Relaxed structures: P4/mmm FePt(001) on Pm-3m FeCo(110)

3 cells of FePt(001) on 2 of FeCo(110), with [100] along [001]; the film is strained by +3.7% and −2.2% in the plane and −0.8% along its normal. The learned potential PET-MAD placed the film on the substrate, for up to three pairs of terminations. DFT then relaxed up to 6 Å on each side of the interface, with the rest of the substrate held and the rest of the film rigid, and the same atoms of each slab alone.

The interface (12 Co, 24 Fe and 12 Pt atoms), relaxed in r2SCAN+rVV10:
48
Lattice="2.8279 0 0 0 7.9986 0 0 0 38.4" pbc="T T F"
Co 1.414 0 6.862
Fe 0 2 6.862
Co 1.414 3.999 6.862
Fe 0 5.999 6.862
Fe 0 0 8.862
Co 1.414 2 8.862
Fe 0 3.999 8.862
Co 1.414 5.999 8.862
Co 1.414 0 10.861
Fe 0 2 10.861
Co 1.414 3.999 10.861
Fe 0 5.999 10.861
Co 1.415 2.004 12.836
Fe 0.001 4.011 12.861
Co 1.414 6.004 12.877
Fe 0.001 7.993 12.86
Fe 0.002 2 14.82
Co 1.416 4 14.828
Co 1.416 7.993 14.827
Fe 2.827 5.997 14.945
Fe 0.005 0.047 16.83
Co 1.414 1.995 16.795
Fe 0.006 3.951 16.835
Co 1.408 5.991 17.018
Fe 2.816 2.015 18.787
Fe 2.791 4.821 18.985
Fe 2.794 7.269 19.002
Pt 1.387 3.366 20.638
Pt 1.388 0.716 20.684
Pt 1.384 6.038 20.915
Fe 2.8 2.061 22.525
Fe 2.8 4.614 22.566
Fe 2.801 7.448 22.574
Pt 1.387 0.706 24.374
Pt 1.387 3.372 24.374
Pt 1.387 6.039 24.374
Fe 2.801 2.039 26.214
Fe 2.801 4.706 26.214
Fe 2.801 7.372 26.214
Pt 1.387 0.706 28.054
Pt 1.387 3.372 28.054
Pt 1.387 6.039 28.054
Fe 2.801 2.039 29.893
Fe 2.801 4.706 29.893
Fe 2.801 7.372 29.893
Pt 1.387 0.706 31.733
Pt 1.387 3.372 31.733
Pt 1.387 6.039 31.733

The strained slab of P4/mmm FePt(001) alone (12 Fe and 12 Pt atoms), relaxed in r2SCAN+rVV10:
24
Lattice="2.8279 0 0 0 7.9986 0 0 0 25.92" pbc="T T F"
Fe 2.811 2.003 6.572
Fe 2.811 4.669 6.572
Fe 2.811 7.335 6.572
Pt 1.397 0.67 8.363
Pt 1.397 3.336 8.363
Pt 1.397 6.002 8.363
Fe 2.811 2.003 10.211
Fe 2.811 4.669 10.211
Fe 2.811 7.336 10.211
Pt 1.397 0.67 12.04
Pt 1.397 3.336 12.04
Pt 1.397 6.003 12.04
Fe 2.811 2.003 13.88
Fe 2.811 4.67 13.88
Fe 2.811 7.336 13.88
Pt 1.397 0.67 15.72
Pt 1.397 3.336 15.72
Pt 1.397 6.003 15.72
Fe 2.811 2.003 17.559
Fe 2.811 4.67 17.559
Fe 2.811 7.336 17.559
Pt 1.397 0.67 19.399
Pt 1.397 3.336 19.399
Pt 1.397 6.003 19.399
